Relaxed crystal structures

Na3PdIn3O8 (R-3m), relaxed in r2SCAN:
{"group": "R-3m", "cell": {"a": 6.4, "c": 16.287}, "sites": [["Na", "9d", 0.5, 0, 0.5], ["Pd", "3a", 0, 0, 0], ["In", "9e", 0.5, 0, 0], ["O", "6c", 0, 0, 0.2624], ["O", "18h", 0.1547, 0.8453, 0.0668]]}

Na4CaUO6 (Fdd2), relaxed in r2SCAN:
{"group": "Fdd2", "cell": {"a": 6.663, "b": 9.573, "c": 20.173}, "sites": [["Na", "8a", 0, 0, 0], ["Na", "8a", 0, 0, 0.1587], ["Na", "8a", 0, 0, 0.3241], ["Na", "8a", 0, 0, 0.8309], ["Ca", "8a", 0, 0, 0.495], ["U", "8a", 0, 0, 0.6622], ["O", "16b", 0.0032, 0.2168, 0.6648], ["O", "16b", 0.0231, 0.2559, 0.985], ["O", "16b", 0.0319, 0.2524, 0.8359]]}

Na3PdIn3O8 (C2/m), relaxed in r2SCAN:
{"group": "C2/m", "cell": {"a": 11.092, "b": 6.358, "c": 6.638, "beta": 124.67}, "sites": [["Pd", "2a", 0, 0, 0], ["In", "2b", 0, 0.5, 0], ["In", "4e", 0.25, 0.25, 0], ["Na", "2d", 0, 0.5, 0.5], ["Na", "4f", 0.25, 0.25, 0.5], ["O", "4i", 0.2264, 0, 0.2092], ["O", "4i", 0.7336, 0, 0.202], ["O", "8j", 0.9904, 0.237, 0.2015]]}
